Relaxed structures from a DFT study of these cases:
- a single Ir adatom on monolayer MoS2
- a 2-atom Ir cluster on monolayer MoS2
- a 3-atom Ir cluster on monolayer MoS2
- a 4-atom Ir cluster on monolayer MoS2
- a 5-atom Ir cluster on monolayer MoS2
- a 6-atom Ir cluster on monolayer MoS2

They can include metastable forms and reference structures, such as a clean host or a free molecule. Learned potentials proposed many of the starting structures, and made any amorphous part.

A slab (IrMo16S32, net moment 1 μB), relaxed in r2SCAN+rVV10:
49
Lattice="12.6896 0 0 6.3448 10.9895 0 0 0 21.6" pbc="T T F"
S 1.575 0.909 1.982
S 4.755 0.943 2.034
S 7.923 0.916 1.999
S 11.094 0.91 1.983
S 3.193 3.647 2.034
S 6.333 3.656 2.023
S 9.517 3.666 1.98
S 12.698 3.662 1.983
S 4.755 6.402 2
S 7.933 6.409 1.98
S 11.112 6.416 1.986
S 14.288 6.404 1.993
S 6.335 9.152 1.983
S 9.52 9.166 1.984
S 12.69 9.172 1.993
S 15.861 9.157 1.99
Mo 3.139 0.003 3.549
Mo 9.514 -0.001 3.549
Mo 1.571 2.717 3.549
Mo 11.104 2.747 3.533
Mo 9.524 5.499 3.538
Mo 12.695 5.493 3.543
Mo 4.756 8.239 3.55
Mo 7.931 8.242 3.533
Mo 11.105 8.248 3.543
Mo 14.275 8.242 3.543
Mo 19.023 10.983 3.542
Mo 6.354 0.006 3.567
Mo 7.951 2.749 3.556
Mo 4.772 2.756 3.568
Mo 3.181 5.499 3.568
Mo 6.357 5.51 3.557
S 1.562 0.902 5.111
S 7.939 0.922 5.114
S 11.099 0.917 5.095
S 9.542 3.671 5.097
S 12.676 3.658 5.094
S 4.767 6.413 5.114
S 7.95 6.428 5.098
S 11.108 6.413 5.094
S 14.269 6.421 5.103
S 9.506 9.15 5.095
S 12.695 9.148 5.103
S 6.344 9.154 5.095
S 15.861 9.157 5.102
S 4.73 0.798 5.216
S 3.054 3.697 5.216
S 6.479 3.739 5.198
Ir 4.79 2.768 6.251

A slab (IrMo16S32, net moment 1 μB), relaxed in PBEsol:
49
Lattice="12.5632 0 0 6.2816 10.8801 0 0 0 21.3849" pbc="T T F"
S 1.556 0.898 1.939
S 10.984 0.9 1.945
S 9.423 3.631 1.942
S 12.571 3.627 1.945
S 7.855 6.345 1.942
S 11.002 6.353 1.95
S 6.271 9.061 1.946
S 9.427 9.075 1.946
S 4.71 0.938 1.995
S 7.843 0.905 1.959
S 3.166 3.611 1.994
S 6.265 3.617 1.984
S 4.706 6.338 1.96
S 14.146 6.34 1.955
S 12.563 9.081 1.955
S 15.703 9.065 1.953
Mo 3.108 0.007 3.51
Mo 6.29 0.008 3.532
Mo 9.419 0 3.514
Mo 1.559 2.688 3.509
Mo 4.722 2.727 3.537
Mo 7.87 2.721 3.518
Mo 10.994 2.72 3.497
Mo 3.15 5.443 3.533
Mo 9.43 5.444 3.503
Mo 12.569 5.439 3.509
Mo 6.292 5.454 3.519
Mo 4.709 8.156 3.515
Mo 7.852 8.161 3.498
Mo 10.995 8.167 3.51
Mo 14.133 8.16 3.508
Mo 18.835 10.874 3.508
S 1.549 0.895 5.079
S 7.859 0.914 5.081
S 10.989 0.909 5.063
S 9.445 3.633 5.064
S 12.553 3.618 5.061
S 4.721 6.347 5.082
S 10.997 6.349 5.063
S 7.87 6.363 5.064
S 14.128 6.356 5.072
S 6.281 9.062 5.064
S 9.41 9.063 5.062
S 12.569 9.058 5.072
S 15.702 9.066 5.069
S 4.681 0.778 5.186
S 3.011 3.664 5.185
S 6.423 3.706 5.164
Ir 4.739 2.738 6.213

A slab (IrMo16S32, net moment 1 μB), relaxed in rev-vdW-DF2:
49
Lattice="12.6803 0 0 6.3402 10.9815 0 0 0 21.5842" pbc="T T F"
S 1.571 0.907 1.963
S 4.754 0.944 2.02
S 7.916 0.914 1.982
S 11.086 0.91 1.967
S 3.194 3.645 2.019
S 6.325 3.652 2.009
S 9.511 3.665 1.965
S 12.689 3.661 1.968
S 4.75 6.397 1.983
S 7.928 6.404 1.966
S 11.104 6.412 1.973
S 14.277 6.399 1.979
S 6.331 9.145 1.968
S 15.849 9.149 1.975
S 9.514 9.159 1.969
S 12.68 9.165 1.979
Mo 3.136 0.006 3.544
Mo 9.507 -0.001 3.545
Mo 1.572 2.713 3.543
Mo 11.096 2.745 3.53
Mo 9.517 5.495 3.536
Mo 12.686 5.489 3.542
Mo 4.753 8.233 3.546
Mo 7.926 8.237 3.53
Mo 11.097 8.243 3.542
Mo 14.265 8.236 3.54
Mo 19.01 10.975 3.539
Mo 6.35 0.007 3.565
Mo 7.944 2.746 3.551
Mo 4.766 2.753 3.57
Mo 3.179 5.495 3.565
Mo 6.351 5.505 3.553
S 1.561 0.902 5.12
S 7.934 0.921 5.123
S 11.091 0.916 5.104
S 9.534 3.666 5.106
S 12.669 3.653 5.103
S 4.764 6.409 5.124
S 7.943 6.424 5.107
S 11.1 6.409 5.105
S 14.26 6.416 5.114
S 6.339 9.146 5.104
S 9.498 9.146 5.104
S 12.687 9.142 5.114
S 15.849 9.15 5.11
S 4.725 0.787 5.229
S 3.042 3.698 5.228
S 6.482 3.74 5.207
Ir 4.784 2.764 6.27

A slab (Ir2Mo16S32), relaxed in r2SCAN+rVV10:
50
Lattice="12.6896 0 0 6.3448 10.9895 0 0 0 21.6" pbc="T T F"
S 1.577 0.916 1.989
S 4.741 0.906 1.962
S 7.932 0.875 1.951
S 11.114 0.929 2.016
S 3.15 3.674 1.973
S 6.31 3.684 1.951
S 9.503 3.655 2.012
S 12.676 3.669 2.036
S 4.774 6.421 2.001
S 7.947 6.413 2.016
S 11.101 6.396 2.036
S 14.28 6.413 1.991
S 9.513 9.15 1.989
S 12.687 9.133 1.973
S 6.355 9.164 2.009
S 15.878 9.166 2.001
Mo 4.74 2.746 3.514
Mo 7.851 2.701 3.507
Mo 3.18 5.5 3.543
Mo 14.284 8.246 3.543
Mo 9.515 10.988 3.539
Mo 12.679 10.974 3.515
Mo 0.022 0.006 3.563
Mo 9.509 0.009 3.56
Mo 1.596 2.739 3.555
Mo 11.09 2.746 3.555
Mo 6.348 5.484 3.56
Mo 9.509 5.484 3.555
Mo 12.713 5.508 3.586
Mo 4.769 8.248 3.563
Mo 7.947 8.258 3.563
Mo 11.101 8.255 3.555
S 1.607 0.917 5.114
S 4.757 0.915 5.072
S 7.886 0.89 5.083
S 9.279 3.526 5.135
S 6.299 3.637 5.083
S 3.188 3.66 5.094
S 4.764 6.406 5.106
S 14.318 6.435 5.111
S 6.354 9.163 5.116
S 9.529 9.175 5.114
S 12.695 9.173 5.094
S 15.861 9.165 5.106
S 11.126 0.924 5.153
S 12.832 3.728 5.221
S 7.95 6.426 5.153
S 11.231 6.502 5.221
Ir 11.044 3.033 6.291
Ir 9.734 5.3 6.291

A slab (Ir2Mo16S32, net moment 4 μB), relaxed in r2SCAN+rVV10:
50
Lattice="12.6896 0 0 6.3448 10.9895 0 0 0 21.6" pbc="T T F"
S 1.586 0.932 2.029
S 4.759 0.916 1.992
S 7.931 0.915 1.988
S 11.103 0.916 1.993
S 3.158 3.655 2.029
S 6.342 3.663 1.99
S 9.52 3.663 1.99
S 12.704 3.655 2.029
S 4.757 6.409 1.99
S 7.931 6.411 1.992
S 11.105 6.408 1.989
S 14.276 6.411 1.992
S 6.346 9.161 1.99
S 9.516 9.161 1.989
S 12.691 9.159 1.988
S 15.861 9.159 1.988
Mo 7.931 2.748 3.543
Mo 6.344 5.494 3.547
Mo 9.518 5.494 3.547
Mo 4.759 8.242 3.542
Mo 7.931 8.243 3.547
Mo 11.103 8.242 3.542
Mo 14.276 8.244 3.547
Mo 12.691 10.988 3.547
Mo 15.86 10.988 3.547
Mo 1.586 2.747 3.591
Mo 4.769 2.737 3.555
Mo 11.093 2.737 3.555
Mo 12.693 5.509 3.554
Mo 15.858 5.509 3.554
Mo 9.532 10.985 3.554
Mo 19.02 10.985 3.555
S 4.768 0.91 5.112
S 7.931 0.916 5.101
S 11.094 0.91 5.113
S 6.358 3.664 5.104
S 9.504 3.665 5.104
S 4.766 6.421 5.104
S 7.931 6.411 5.1
S 11.096 6.421 5.104
S 14.276 6.421 5.112
S 6.339 9.146 5.104
S 9.523 9.146 5.104
S 12.69 9.158 5.101
S 15.862 9.158 5.101
S 1.587 0.838 5.17
S 3.239 3.702 5.169
S 12.622 3.703 5.171
Ir 1.588 2.749 6.432
Ir 14.274 2.747 8.731

A slab (Ir2Mo16S32), relaxed in r2SCAN+rVV10:
50
Lattice="12.6896 0 0 6.3448 10.9895 0 0 0 21.6" pbc="T T F"
S 11.103 0.887 1.849
S 1.591 0.901 1.937
S 7.925 0.901 1.936
S 9.535 3.649 1.927
S 12.672 3.649 1.927
S 6.349 9.149 1.945
S 15.858 9.149 1.944
S 4.758 0.904 1.969
S 3.176 3.659 1.961
S 6.34 3.659 1.961
S 4.759 6.412 1.966
S 7.937 6.402 1.968
S 11.103 6.402 1.969
S 14.27 6.402 1.968
S 9.525 9.145 1.967
S 12.682 9.145 1.967
Mo 9.562 0.035 3.425
Mo 12.644 0.036 3.426
Mo 11.103 2.663 3.426
Mo 4.758 2.736 3.52
Mo 7.953 2.734 3.5
Mo 14.254 2.734 3.501
Mo 6.349 5.491 3.52
Mo 9.526 5.471 3.513
Mo 12.681 5.471 3.513
Mo 15.858 5.491 3.52
Mo 7.954 8.246 3.523
Mo 11.104 8.231 3.534
Mo 14.254 8.246 3.523
Mo 17.448 8.269 3.517
Mo 9.516 10.967 3.523
Mo 12.691 10.967 3.522
S 9.562 3.58 5.036
S 12.644 3.581 5.036
S 1.525 0.909 5.07
S 4.759 0.905 5.078
S 7.993 0.909 5.069
S 3.158 3.651 5.063
S 6.359 3.651 5.063
S 4.758 6.415 5.062
S 7.941 6.393 5.072
S 11.103 6.382 5.078
S 14.265 6.393 5.072
S 6.337 9.21 5.058
S 9.52 9.154 5.093
S 12.687 9.155 5.093
S 15.87 9.211 5.058
Ir 9.813 0.179 6.196
Ir 12.396 0.177 6.198
S 11.104 1.391 7.49

A slab (Ir2Mo16S32), relaxed in PBEsol:
50
Lattice="12.5632 0 0 6.2816 10.8801 0 0 0 21.3849" pbc="T T F"
S 1.564 0.899 1.949
S 4.69 0.895 1.921
S 7.862 0.861 1.914
S 3.119 3.64 1.931
S 6.247 3.658 1.914
S 12.564 9.041 1.931
S 9.412 9.065 1.949
S 10.997 0.92 1.984
S 9.417 3.623 1.982
S 12.543 3.632 1.997
S 7.865 6.344 1.984
S 10.987 6.327 1.997
S 14.139 6.35 1.95
S 4.732 6.352 1.964
S 6.293 9.073 1.967
S 15.719 9.082 1.964
Mo 0.021 0.005 3.526
Mo 3.14 -0.001 3.508
Mo 9.415 0.008 3.537
Mo 1.58 2.71 3.511
Mo 4.693 2.718 3.475
Mo 7.773 2.674 3.467
Mo 10.981 2.716 3.529
Mo 3.148 5.445 3.506
Mo 6.285 5.43 3.537
Mo 9.413 5.431 3.529
Mo 12.588 5.454 3.546
Mo 4.722 8.166 3.522
Mo 7.867 8.176 3.527
Mo 10.988 8.173 3.511
Mo 14.142 8.164 3.507
Mo 12.553 10.865 3.474
S 4.715 0.908 5.04
S 1.588 0.911 5.08
S 7.8 0.886 5.052
S 11.021 0.908 5.126
S 9.176 3.484 5.102
S 3.154 3.621 5.056
S 6.237 3.592 5.052
S 4.708 6.348 5.076
S 7.867 6.37 5.126
S 14.176 6.371 5.077
S 6.288 9.071 5.083
S 9.435 9.079 5.08
S 12.565 9.082 5.056
S 15.704 9.063 5.076
S 12.72 3.697 5.184
S 11.133 6.447 5.184
Ir 10.942 2.991 6.258
Ir 9.632 5.261 6.258

A slab (Ir2Mo16S32), relaxed in rev-vdW-DF2:
50
Lattice="12.6803 0 0 6.3402 10.9815 0 0 0 21.5842" pbc="T T F"
S 4.735 0.904 1.944
S 7.932 0.874 1.937
S 6.308 3.687 1.937
S 1.58 0.909 1.971
S 11.099 0.931 2.006
S 3.149 3.673 1.956
S 9.503 3.656 2.008
S 12.66 3.666 2.024
S 4.773 6.41 1.985
S 7.941 6.402 2.006
S 11.09 6.385 2.024
S 14.269 6.408 1.976
S 9.502 9.15 1.971
S 12.681 9.126 1.955
S 6.351 9.157 1.986
S 15.863 9.165 1.985
Mo 3.17 0 3.54
Mo 1.595 2.735 3.545
Mo 4.737 2.744 3.508
Mo 7.845 2.699 3.504
Mo 3.178 5.496 3.54
Mo 14.274 8.241 3.54
Mo 11.091 8.25 3.545
Mo 12.67 10.967 3.507
Mo 0.022 0.004 3.555
Mo 9.502 0.007 3.565
Mo 11.083 2.742 3.565
Mo 6.342 5.48 3.565
Mo 9.501 5.482 3.565
Mo 12.704 5.505 3.583
Mo 4.766 8.242 3.551
Mo 7.94 8.253 3.555
S 1.601 0.917 5.121
S 4.758 0.916 5.082
S 7.875 0.89 5.094
S 6.293 3.63 5.094
S 3.185 3.655 5.099
S 4.755 6.409 5.116
S 14.31 6.431 5.121
S 15.853 9.149 5.116
S 6.346 9.155 5.122
S 9.52 9.165 5.121
S 12.683 9.167 5.099
S 11.123 0.913 5.164
S 9.264 3.518 5.151
S 12.839 3.73 5.231
S 7.937 6.431 5.164
S 11.235 6.509 5.231
Ir 11.045 3.024 6.317
Ir 9.726 5.308 6.317

A slab (Ir2Mo16S32, net moment 4 μB), relaxed in PBEsol:
50
Lattice="12.5632 0 0 6.2816 10.8801 0 0 0 21.3849" pbc="T T F"
S 7.852 0.906 1.948
S 4.709 6.344 1.95
S 10.995 6.344 1.95
S 9.421 9.071 1.95
S 12.564 9.068 1.948
S 15.703 9.068 1.948
S 1.57 0.929 1.996
S 4.71 0.908 1.954
S 10.994 0.908 1.955
S 3.121 3.615 1.996
S 6.277 3.625 1.951
S 9.427 3.625 1.951
S 12.582 3.615 1.995
S 7.852 6.346 1.951
S 14.134 6.346 1.952
S 6.282 9.071 1.95
Mo 6.284 -0.001 3.51
Mo 9.421 -0.001 3.51
Mo 4.721 2.71 3.521
Mo 7.852 2.72 3.506
Mo 10.983 2.71 3.522
Mo 6.28 5.439 3.509
Mo 9.424 5.439 3.509
Mo 12.568 5.454 3.519
Mo 15.7 5.454 3.519
Mo 4.711 8.16 3.505
Mo 7.852 8.161 3.509
Mo 10.993 8.16 3.505
Mo 14.134 8.162 3.509
Mo 9.436 10.876 3.52
Mo 18.831 10.876 3.521
Mo 1.57 2.72 3.566
S 1.571 0.817 5.143
S 4.721 0.901 5.08
S 7.852 0.907 5.066
S 10.983 0.901 5.08
S 6.296 3.629 5.071
S 9.408 3.629 5.071
S 3.213 3.671 5.142
S 12.49 3.672 5.142
S 7.852 6.347 5.066
S 4.719 6.358 5.07
S 10.985 6.358 5.07
S 14.134 6.358 5.079
S 6.276 9.052 5.071
S 9.428 9.053 5.07
S 12.563 9.067 5.066
S 15.704 9.067 5.066
Ir 1.571 2.72 6.406
Ir 1.568 2.707 8.699

A slab (Ir2Mo16S32, net moment 4 μB), relaxed in rev-vdW-DF2:
50
Lattice="12.6803 0 0 6.3402 10.9815 0 0 0 21.5842" pbc="T T F"
S 1.585 0.935 2.018
S 4.755 0.915 1.976
S 7.926 0.914 1.972
S 11.096 0.915 1.978
S 3.152 3.65 2.018
S 6.337 3.66 1.974
S 9.514 3.659 1.974
S 12.698 3.65 2.018
S 4.753 6.403 1.975
S 7.925 6.406 1.976
S 11.098 6.403 1.973
S 14.266 6.406 1.976
S 6.341 9.155 1.975
S 9.509 9.154 1.973
S 12.681 9.152 1.972
S 15.85 9.152 1.972
Mo 9.509 -0.001 3.543
Mo 7.925 2.745 3.539
Mo 6.339 5.49 3.543
Mo 9.511 5.49 3.543
Mo 4.755 8.236 3.539
Mo 7.925 8.237 3.543
Mo 11.095 8.236 3.538
Mo 14.266 8.238 3.543
Mo 12.683 10.98 3.543
Mo 1.585 2.745 3.598
Mo 4.766 2.734 3.552
Mo 11.084 2.736 3.553
Mo 12.684 5.506 3.551
Mo 15.846 5.505 3.553
Mo 9.526 10.977 3.551
Mo 19.007 10.977 3.554
S 4.765 0.909 5.121
S 7.925 0.915 5.109
S 11.085 0.909 5.122
S 6.354 3.662 5.114
S 9.496 3.662 5.114
S 4.763 6.417 5.114
S 7.925 6.406 5.109
S 11.087 6.418 5.113
S 14.265 6.418 5.121
S 6.335 9.138 5.114
S 9.516 9.138 5.113
S 12.681 9.151 5.108
S 15.85 9.151 5.109
S 1.588 0.828 5.182
S 3.243 3.702 5.181
S 12.605 3.706 5.183
Ir 1.585 2.745 6.47
Ir 14.252 2.742 8.778

A slab (Ir3Mo16S32, net moment 1 μB), relaxed in r2SCAN+rVV10:
51
Lattice="12.6896 0 0 6.3448 10.9895 0 0 0 21.6" pbc="T T F"
S 1.625 0.942 1.977
S 4.767 0.923 2.012
S 7.924 0.922 2.013
S 11.065 0.942 1.978
S 3.179 3.664 2.004
S 6.345 3.671 2.022
S 9.512 3.664 2.004
S 12.689 3.666 1.998
S 4.752 6.382 1.998
S 7.937 6.38 1.996
S 11.112 6.403 1.999
S 14.266 6.402 1.999
S 6.344 9.154 1.95
S 9.555 9.169 1.982
S 12.69 9.164 1.996
S 15.825 9.168 1.984
Mo 12.691 0.076 3.476
Mo 8.002 8.216 3.487
Mo 17.379 8.215 3.49
Mo 3.184 0.004 3.572
Mo 9.507 0.003 3.575
Mo 4.758 2.751 3.572
Mo 7.932 2.751 3.572
Mo 11.101 2.758 3.555
Mo 14.279 2.759 3.554
Mo 6.345 5.498 3.593
Mo 9.538 5.489 3.56
Mo 12.689 5.49 3.563
Mo 15.84 5.489 3.56
Mo 11.12 8.23 3.551
Mo 14.258 8.228 3.551
Mo 12.69 10.988 3.569
S 6.346 9.146 4.806
S 1.596 0.933 5.142
S 4.767 0.921 5.127
S 7.922 0.922 5.127
S 11.094 0.933 5.143
S 3.164 3.664 5.122
S 6.345 3.654 5.131
S 9.526 3.665 5.122
S 12.69 3.663 5.117
S 11.113 6.408 5.119
S 14.265 6.407 5.12
S 12.689 9.149 5.117
S 4.737 6.36 5.192
S 7.952 6.366 5.187
S 9.588 9.177 5.188
S 15.79 9.176 5.19
Ir 4.974 8.386 6.287
Ir 7.715 8.389 6.292
Ir 6.347 10.693 6.372

A slab (Ir3Mo16S32, net moment 3 μB), relaxed in r2SCAN+rVV10:
51
Lattice="12.6896 0 0 6.3448 10.9895 0 0 0 21.6" pbc="T T F"
S 1.586 0.907 1.986
S 4.769 0.904 2.026
S 7.931 0.906 2.027
S 11.093 0.904 2.026
S 6.352 3.648 2.007
S 9.51 3.648 2.007
S 3.209 3.677 1.956
S 12.653 3.677 1.956
S 4.769 6.415 1.977
S 7.931 6.408 1.991
S 11.093 6.415 1.977
S 14.276 6.425 1.973
S 6.343 9.153 2.01
S 9.518 9.153 2.01
S 12.695 9.172 2.001
S 15.856 9.172 2
Mo 14.276 2.822 3.49
Mo 3.179 5.502 3.524
Mo 6.344 5.492 3.548
Mo 9.518 5.492 3.548
Mo 12.683 5.502 3.523
Mo 11.123 8.233 3.545
Mo 17.428 8.234 3.545
Mo 9.536 10.981 3.545
Mo 19.016 10.981 3.545
Mo 4.756 2.749 3.565
Mo 7.931 2.74 3.576
Mo 11.106 2.749 3.565
Mo 7.931 8.231 3.562
Mo 14.276 8.243 3.55
Mo 12.692 10.979 3.585
Mo 15.859 10.979 3.585
S 1.586 1.043 4.981
S 7.931 0.913 5.142
S 3.164 3.69 5.083
S 6.342 3.672 5.117
S 9.52 3.672 5.118
S 12.698 3.69 5.084
S 4.749 6.402 5.097
S 7.931 6.389 5.105
S 11.112 6.401 5.097
S 14.276 6.404 5.084
S 12.695 9.137 5.122
S 15.856 9.137 5.122
S 4.784 0.939 5.223
S 11.078 0.939 5.223
S 6.323 9.078 5.166
S 9.539 9.078 5.166
Ir 0.231 0.037 6.383
Ir 2.941 0.038 6.383
Ir 1.585 0.025 8.395

A slab (Ir3Mo16S32, net moment 3 μB), relaxed in r2SCAN+rVV10:
51
Lattice="12.6896 0 0 6.3448 10.9895 0 0 0 21.6" pbc="T T F"
S 1.585 0.91 1.982
S 4.76 0.917 1.978
S 7.939 0.905 1.977
S 11.108 0.914 2.009
S 3.173 3.667 1.98
S 6.339 3.676 1.977
S 9.533 3.673 2.029
S 12.685 3.668 2.03
S 4.758 6.415 1.991
S 7.931 6.415 2.009
S 11.105 6.404 2.03
S 14.264 6.404 1.996
S 6.345 9.158 1.992
S 9.511 9.16 1.982
S 12.693 9.156 1.98
S 15.865 9.155 1.991
Mo 0.012 0 3.55
Mo 3.175 0.001 3.54
Mo 1.606 2.731 3.541
Mo 7.896 2.727 3.538
Mo 4.759 2.752 3.533
Mo 3.171 5.494 3.544
Mo 14.275 8.241 3.545
Mo 7.937 8.253 3.55
Mo 11.099 8.267 3.541
Mo 12.693 10.987 3.533
Mo 11.12 2.708 3.564
Mo 6.338 5.495 3.553
Mo 9.491 5.529 3.564
Mo 12.701 5.501 3.589
Mo 4.759 8.242 3.551
Mo 15.859 10.983 3.553
S 1.6 0.911 5.105
S 4.762 0.918 5.088
S 7.921 0.904 5.098
S 9.453 3.626 5.084
S 3.185 3.661 5.097
S 6.33 3.66 5.098
S 4.746 6.411 5.104
S 14.301 6.425 5.112
S 15.856 9.147 5.104
S 6.347 9.159 5.105
S 9.52 9.172 5.105
S 12.694 9.17 5.097
S 11.106 0.815 5.205
S 12.77 3.664 5.167
S 7.845 6.464 5.205
S 11.145 6.48 5.167
Ir 11.052 2.792 6.372
Ir 9.529 5.428 6.373
Ir 10.366 4.154 8.242

A slab (Ir3Mo16S32, net moment 1 μB), relaxed in r2SCAN+rVV10:
51
Lattice="12.6896 0 0 6.3448 10.9895 0 0 0 21.6" pbc="T T F"
S 12.688 3.587 1.754
S 1.598 0.936 1.869
S 4.781 0.862 1.9
S 7.906 0.86 1.9
S 11.092 0.932 1.867
S 6.343 3.614 1.855
S 3.194 3.671 1.904
S 9.492 3.668 1.9
S 4.722 6.409 1.923
S 7.965 6.409 1.921
S 9.522 9.142 1.944
S 15.857 9.14 1.945
S 6.346 9.162 1.897
S 12.69 9.017 2.129
S 11.117 6.404 2.166
S 14.261 6.407 2.173
Mo 12.69 0.037 3.423
Mo 4.778 2.714 3.435
Mo 7.908 2.714 3.434
Mo 11.116 2.805 3.39
Mo 14.26 2.809 3.393
Mo 6.344 5.468 3.408
Mo 3.159 0.017 3.457
Mo 9.533 0.016 3.456
Mo 12.687 5.137 3.493
Mo 3.238 5.426 3.548
Mo 9.451 5.424 3.543
Mo 4.782 8.271 3.485
Mo 7.909 8.269 3.484
Mo 12.687 10.957 3.491
Mo 10.94 8.31 3.675
Mo 14.441 8.315 3.68
S 4.757 0.913 5.011
S 7.931 0.912 5.008
S 1.552 1.006 4.959
S 11.138 1.004 4.959
S 6.343 3.645 4.978
S 4.867 6.386 5.017
S 7.824 6.384 5.015
S 6.346 9.216 5.016
S 3.234 3.596 5.109
S 9.454 3.593 5.101
S 9.361 9.29 5.12
S 16.024 9.294 5.122
S 12.7 9.255 5.253
Ir 12.689 6.987 5.423
S 10.469 6.713 5.601
S 14.912 6.723 5.604
Ir 11.406 4.632 5.706
Ir 13.965 4.643 5.701
S 12.694 3.268 6.945

A slab (Ir3Mo16S32, net moment 1 μB), relaxed in PBEsol:
51
Lattice="12.5632 0 0 6.2816 10.8801 0 0 0 21.3849" pbc="T T F"
S 1.609 0.933 1.939
S 10.954 0.932 1.941
S 6.281 9.061 1.936
S 9.46 9.08 1.942
S 15.668 9.079 1.945
S 4.718 0.913 1.971
S 7.846 0.913 1.972
S 3.147 3.626 1.963
S 6.282 3.634 1.981
S 9.417 3.626 1.964
S 12.563 3.632 1.957
S 4.706 6.317 1.96
S 7.856 6.316 1.96
S 11.003 6.339 1.958
S 14.123 6.339 1.958
S 12.563 9.073 1.956
Mo 12.565 0.084 3.446
Mo 3.153 0.003 3.537
Mo 9.411 0.002 3.539
Mo 4.71 2.723 3.534
Mo 7.854 2.723 3.534
Mo 10.993 2.733 3.519
Mo 14.134 2.733 3.518
Mo 9.443 5.435 3.522
Mo 12.563 5.436 3.527
Mo 15.683 5.434 3.521
Mo 7.934 8.131 3.462
Mo 11.008 8.148 3.514
Mo 14.117 8.147 3.514
Mo 17.193 8.13 3.464
Mo 12.563 10.879 3.53
Mo 6.281 5.44 3.558
S 6.282 9.053 4.767
S 1.592 0.932 5.117
S 4.722 0.913 5.092
S 7.841 0.913 5.093
S 10.973 0.931 5.117
S 3.132 3.629 5.087
S 6.282 3.613 5.097
S 9.431 3.63 5.087
S 12.564 3.628 5.085
S 11.001 6.345 5.085
S 14.124 6.344 5.085
S 12.563 9.056 5.081
S 4.687 6.288 5.156
S 7.875 6.293 5.151
S 9.502 9.088 5.159
S 15.622 9.088 5.161
Ir 4.912 8.292 6.262
Ir 7.65 8.295 6.266
Ir 6.283 10.599 6.31

A slab (Ir3Mo16S32, net moment 1 μB), relaxed in rev-vdW-DF2:
51
Lattice="12.6803 0 0 6.3402 10.9815 0 0 0 21.5842" pbc="T T F"
S 1.62 0.94 1.963
S 4.761 0.921 1.996
S 7.92 0.92 1.996
S 11.06 0.939 1.965
S 3.177 3.66 1.985
S 6.34 3.668 2.005
S 9.504 3.66 1.986
S 12.68 3.665 1.979
S 4.749 6.379 1.985
S 7.93 6.378 1.984
S 11.104 6.399 1.98
S 14.256 6.398 1.98
S 6.34 9.146 1.958
S 9.545 9.162 1.969
S 12.681 9.158 1.978
S 15.817 9.162 1.971
Mo 12.682 0.084 3.482
Mo 11.094 2.759 3.55
Mo 14.267 2.759 3.549
Mo 8.005 8.207 3.5
Mo 11.113 8.224 3.546
Mo 14.247 8.223 3.546
Mo 17.356 8.206 3.502
Mo 3.18 0.003 3.57
Mo 9.501 0.002 3.572
Mo 4.753 2.748 3.567
Mo 7.927 2.748 3.567
Mo 6.34 5.491 3.591
Mo 9.53 5.484 3.554
Mo 12.68 5.487 3.556
Mo 15.829 5.484 3.553
Mo 12.68 10.98 3.563
S 6.34 9.141 4.817
S 4.765 0.921 5.135
S 7.915 0.921 5.135
S 6.34 3.647 5.139
S 3.161 3.662 5.129
S 9.519 3.662 5.129
S 12.681 3.663 5.124
S 11.105 6.403 5.125
S 14.255 6.403 5.125
S 12.68 9.142 5.124
S 1.606 0.942 5.159
S 11.076 0.941 5.159
S 4.731 6.348 5.196
S 7.948 6.352 5.192
S 9.589 9.171 5.198
S 15.769 9.171 5.202
Ir 4.964 8.373 6.33
Ir 7.713 8.376 6.334
Ir 6.341 10.689 6.387

A slab (Ir3Mo16S32, net moment 3 μB), relaxed in PBEsol:
51
Lattice="12.5632 0 0 6.2816 10.8801 0 0 0 21.3849" pbc="T T F"
S 3.183 3.64 1.914
S 12.521 3.64 1.914
S 4.724 6.353 1.936
S 10.98 6.353 1.936
S 14.134 6.363 1.931
S 1.571 0.893 1.956
S 4.722 0.893 1.989
S 7.852 0.896 1.991
S 10.983 0.893 1.989
S 6.289 3.61 1.97
S 9.415 3.61 1.97
S 7.852 6.346 1.951
S 6.281 9.064 1.973
S 9.423 9.064 1.974
S 12.569 9.084 1.961
S 15.698 9.084 1.961
Mo 14.134 2.797 3.449
Mo 4.708 2.72 3.529
Mo 7.852 2.713 3.541
Mo 10.996 2.72 3.53
Mo 3.147 5.448 3.484
Mo 6.281 5.438 3.51
Mo 9.423 5.438 3.51
Mo 12.556 5.448 3.484
Mo 7.852 8.148 3.528
Mo 11.014 8.153 3.509
Mo 14.134 8.161 3.513
Mo 17.254 8.153 3.509
Mo 9.443 10.869 3.518
Mo 18.824 10.869 3.518
Mo 12.565 10.869 3.552
Mo 15.703 10.869 3.552
S 1.571 1.042 4.94
S 3.131 3.656 5.048
S 12.573 3.656 5.048
S 14.134 6.339 5.048
S 7.852 0.905 5.112
S 6.278 3.638 5.085
S 9.426 3.638 5.085
S 4.7 6.338 5.062
S 7.852 6.324 5.074
S 11.004 6.338 5.062
S 6.258 8.975 5.141
S 9.446 8.975 5.141
S 12.57 9.044 5.09
S 15.697 9.044 5.09
S 4.74 0.931 5.193
S 10.964 0.931 5.193
Ir 0.225 0.028 6.355
Ir 2.917 0.028 6.355
Ir 7.852 10.839 8.355
